Relaxed structures: Fm-3m LiCl(100) on Pbca HfO2(010)

2 cells of LiCl(100) on 1 of HfO2(010), with [010] along [100]; the film is strained by +2.6% and −0.9% in the plane and −0.3% along its normal. The learned potential PET-MAD placed the film on the substrate, for up to three pairs of terminations. DFT then relaxed up to 6 Å on each side of the interface, with the rest of the substrate held and the rest of the film rigid, and the same atoms of each slab alone.

The interface (16 Cl, 16 Hf, 16 Li and 32 O atoms), relaxed in r2SCAN+rVV10:
80
Lattice="5.037 0 0 0 5.2138 0 0 0 51.84" pbc="T T F"
O 2.057 3.417 6.609
O 4.573 4.408 6.612
Hf 3.691 2.945 7.617
Hf 1.172 4.876 7.616
O 2.486 1.197 8.424
O 5.004 1.41 8.425
O 0.038 3.901 9.038
O 2.557 3.921 9.037
Hf 3.79 0.232 9.873
Hf 1.271 2.375 9.873
O 0.634 0.657 10.815
O 3.152 1.951 10.817
O 0.655 3.249 11.631
O 3.173 4.573 11.631
Hf 3.807 2.79 12.572
Hf 1.288 5.031 12.572
O 5.025 1.242 13.486
O 2.506 1.365 13.486
O 2.531 3.849 13.955
O 0.012 3.972 13.955
Hf 3.749 0.183 14.869
Hf 1.23 2.424 14.869
O 1.856 0.645 15.803
O 4.375 1.962 15.803
O 1.856 3.252 16.622
O 4.375 4.569 16.622
Hf 3.749 2.79 17.556
Hf 1.23 5.031 17.556
O 2.531 1.242 18.47
O 0.012 1.365 18.47
O 5.025 3.849 18.939
O 2.506 3.972 18.939
Hf 3.807 0.183 19.852
Hf 1.288 2.424 19.852
O 0.664 0.64 20.786
O 3.182 1.967 20.786
O 0.65 3.259 21.607
O 3.169 4.562 21.607
Hf 3.797 2.818 22.544
Hf 1.279 5.003 22.544
O 0.037 1.289 23.394
O 2.555 1.319 23.394
O 2.494 3.79 23.962
O 5.011 4.031 23.962
Hf 3.701 0.291 24.816
Hf 1.182 2.318 24.816
O 1.869 0.615 25.662
O 4.387 1.994 25.662
Li 1.633 0.116 27.43
Li 4.152 2.494 27.43
Cl 1.691 2.858 27.47
Cl 4.209 4.965 27.47
Cl 1.655 0.044 30.012
Li 1.649 2.648 30.031
Cl 4.173 2.566 30.012
Li 4.167 5.178 30.031
Li 1.652 0.002 32.542
Cl 4.17 0.002 32.542
Cl 1.652 2.609 32.542
Li 4.17 2.609 32.542
Cl 1.652 0.002 35.076
Li 4.17 0.002 35.076
Li 1.652 2.609 35.076
Cl 4.17 2.609 35.076
Li 1.652 0.002 37.61
Cl 4.17 0.002 37.61
Cl 1.652 2.609 37.61
Li 4.17 2.609 37.61
Cl 1.652 0.002 40.144
Li 4.17 0.002 40.144
Li 1.652 2.609 40.144
Cl 4.17 2.609 40.144
Li 1.659 0.01 42.715
Cl 4.169 0 42.65
Cl 1.651 2.607 42.65
Li 4.178 2.617 42.715
Li 4.172 0.007 45.072
Li 1.653 2.614 45.072
Cl 1.653 0.001 45.247
Cl 4.172 2.608 45.247

The strained slab of Fm-3m LiCl(100) alone (16 Cl and 16 Li atoms), relaxed in r2SCAN+rVV10:
32
Lattice="5.037 0 0 0 5.2138 0 0 0 32" pbc="T T F"
Cl 4.159 0.001 7.099
Cl 1.642 2.607 7.098
Li 1.645 0.02 7.282
Li 4.151 2.621 7.286
Li 4.161 0.008 9.615
Li 1.643 2.611 9.615
Cl 1.64 0.004 9.691
Cl 4.163 2.611 9.691
Li 1.641 0.004 12.197
Cl 4.16 0.004 12.197
Cl 1.641 2.611 12.197
Li 4.16 2.611 12.197
Cl 1.641 0.004 14.731
Li 4.16 0.004 14.731
Li 1.641 2.611 14.731
Cl 4.16 2.611 14.731
Li 1.641 0.004 17.265
Cl 4.16 0.004 17.265
Cl 1.641 2.611 17.265
Li 4.16 2.611 17.265
Cl 1.641 0.004 19.799
Li 4.16 0.004 19.799
Li 1.641 2.611 19.799
Cl 4.16 2.611 19.799
Cl 4.159 0.002 22.305
Cl 1.641 2.609 22.305
Li 1.649 0.013 22.37
Li 4.168 2.62 22.37
Li 4.161 0.009 24.726
Li 1.643 2.616 24.726
Cl 1.643 0.003 24.902
Cl 4.161 2.61 24.902
